Relaxed structures: Fm-3m Au(111) on Pca21 HfO2(210)

8 cells of Au(111) on 1 of HfO2(210), with [1-21] along [001]; the film is strained by +0.0% and −2.8% in the plane and +1.9% along its normal. The learned potential PET-MAD placed the film on the substrate, for up to three pairs of terminations. DFT then relaxed up to 6 Å on each side of the interface, with the rest of the substrate held and the rest of the film rigid, and the same atoms of each slab alone.

The interface (Au40Hf32O64), relaxed in r2SCAN+rVV10:
136
Lattice="5.0371 0 0 0 11.3077 0 0 0 43.2" pbc="T T F"
O 1.145 0.818 6.626
O 0.89 6.325 6.627
Hf 0.137 10.591 7.297
O 1.354 8.991 7.41
Hf 2.059 5.002 7.453
O 0.923 3.382 7.594
O 3.919 8.879 7.567
O 3.427 3.358 7.673
O 3.421 0.025 7.984
Hf 2.258 1.742 8.016
Hf 0.121 7.396 8.136
O 3.447 6.15 8.341
Hf 2.619 9.496 9.002
O 0.978 5.498 9.146
O 0.901 10.839 9.105
Hf 4.829 3.634 9.289
O 1.148 2.039 9.716
O 1.318 8.009 9.84
O 3.681 1.97 9.915
O 3.848 7.971 10.027
O 3.191 4.414 10.334
Hf 2.591 6.344 10.364
O 3.268 10.613 10.639
Hf 4.982 0.486 10.687
Hf 2.443 2.752 11.422
O 0.644 3.852 11.354
Hf 0.015 8.207 11.707
O 0.719 10.094 11.714
O 1.261 6.49 12.022
O 1.261 1.196 12.21
O 3.779 6.416 12.163
O 3.779 1.123 12.351
O 3.213 8.821 12.63
Hf 2.522 10.729 12.655
O 3.213 3.809 12.964
Hf 0.003 4.918 12.958
Hf 2.522 7.142 13.731
O 0.694 8.252 13.724
Hf 0.003 1.331 14.034
O 0.694 3.239 14.059
O 1.261 10.938 14.338
O 1.261 5.644 14.526
O 3.779 10.864 14.479
O 3.779 5.571 14.667
O 3.213 1.961 14.946
Hf 2.522 3.869 14.971
O 3.213 8.257 15.28
Hf 0.003 9.366 15.274
Hf 2.522 0.283 16.047
O 0.694 1.392 16.041
Hf 0.003 5.779 16.35
O 0.694 7.687 16.375
O 1.261 4.078 16.654
O 3.779 4.004 16.795
O 1.261 10.092 16.842
O 3.779 10.018 16.983
O 3.213 6.409 17.262
Hf 2.522 8.317 17.287
O 3.213 1.397 17.596
Hf 0.003 2.506 17.59
Hf 2.522 4.73 18.363
O 0.694 5.839 18.357
O 0.694 0.827 18.691
Hf 0.003 10.227 18.666
O 1.261 8.525 18.97
O 3.779 8.452 19.111
O 1.261 3.232 19.158
O 3.778 3.155 19.334
Hf 2.53 1.445 19.615
O 3.223 10.856 19.595
Hf 4.994 6.911 19.9
O 3.183 5.793 19.957
Hf 2.484 9.171 20.66
O 0.726 10.317 20.685
Hf 0.051 3.327 20.982
O 0.695 5.239 20.986
O 1.312 1.688 21.289
O 3.823 1.605 21.45
O 1.197 7.678 21.42
O 3.703 7.592 21.595
Hf 2.385 5.957 22.021
O 3.484 4.113 22.187
Hf 0.041 0.109 22.307
O 3.352 10.125 22.254
O 0.888 3.491 22.998
Hf 2.601 2.233 23.091
Hf 4.848 7.863 23.251
O 0.859 9.631 23.356
O 0.989 6.262 23.606
O 1.341 0.781 23.71
O 3.531 6.22 23.72
O 3.815 0.672 23.896
Hf 4.681 4.65 24.051
Hf 2.56 10.413 24.146
O 3.331 3.284 24.647
O 3.607 8.756 24.586
Au 0.893 4.37 26.718
Au 3.457 0.112 26.825
Au 0.921 1.509 26.798
Au 3.421 2.926 26.848
Au 3.464 5.77 26.793
Au 0.981 7.163 26.783
Au 3.524 8.572 26.823
Au 0.992 10.016 26.782
Au 1.774 0.132 29.246
Au 4.285 1.558 29.212
Au 1.768 2.967 29.192
Au 4.297 4.375 29.23
Au 1.787 5.776 29.215
Au 4.301 7.205 29.215
Au 1.793 8.6 29.198
Au 4.309 10.022 29.22
Au 0.105 0.14 31.606
Au 2.624 1.554 31.606
Au 0.105 2.967 31.606
Au 2.624 4.38 31.606
Au 0.105 5.794 31.606
Au 2.624 7.207 31.606
Au 0.105 8.621 31.606
Au 2.624 10.034 31.606
Au 3.466 0.134 34.026
Au 0.947 1.548 34.026
Au 3.466 2.961 34.026
Au 0.947 4.375 34.026
Au 3.466 5.788 34.026
Au 0.947 7.202 34.026
Au 3.466 8.615 34.026
Au 0.947 10.028 34.026
Au 1.789 0.135 36.509
Au 4.307 1.548 36.509
Au 1.789 2.962 36.509
Au 4.307 4.375 36.509
Au 1.789 5.789 36.509
Au 4.307 7.202 36.509
Au 1.789 8.615 36.509
Au 4.307 10.029 36.509

The strained slab of Fm-3m Au(111) alone (Au40), relaxed in r2SCAN+rVV10:
40
Lattice="5.0371 0 0 0 11.3077 0 0 0 23.04" pbc="T T F"
Au 3.456 0.122 6.708
Au 0.937 1.535 6.708
Au 3.455 2.948 6.708
Au 0.936 4.362 6.708
Au 3.455 5.775 6.709
Au 0.936 7.189 6.709
Au 3.456 8.603 6.709
Au 0.938 10.016 6.708
Au 1.788 0.129 9.141
Au 4.307 1.542 9.141
Au 1.789 2.956 9.142
Au 4.307 4.369 9.141
Au 1.788 5.783 9.142
Au 4.306 7.196 9.142
Au 1.788 8.61 9.141
Au 4.306 10.023 9.142
Au 0.116 0.138 11.524
Au 2.634 1.552 11.524
Au 0.116 2.965 11.524
Au 2.634 4.378 11.524
Au 0.116 5.792 11.524
Au 2.634 7.205 11.524
Au 0.116 8.619 11.524
Au 2.634 10.032 11.524
Au 3.476 0.132 13.944
Au 0.958 1.546 13.944
Au 3.476 2.959 13.944
Au 0.958 4.373 13.944
Au 3.476 5.786 13.944
Au 0.958 7.2 13.944
Au 3.476 8.613 13.944
Au 0.958 10.027 13.944
Au 1.799 0.133 16.427
Au 4.318 1.546 16.427
Au 1.799 2.96 16.427
Au 4.318 4.373 16.427
Au 1.799 5.787 16.427
Au 4.318 7.2 16.427
Au 1.799 8.614 16.427
Au 4.318 10.027 16.427
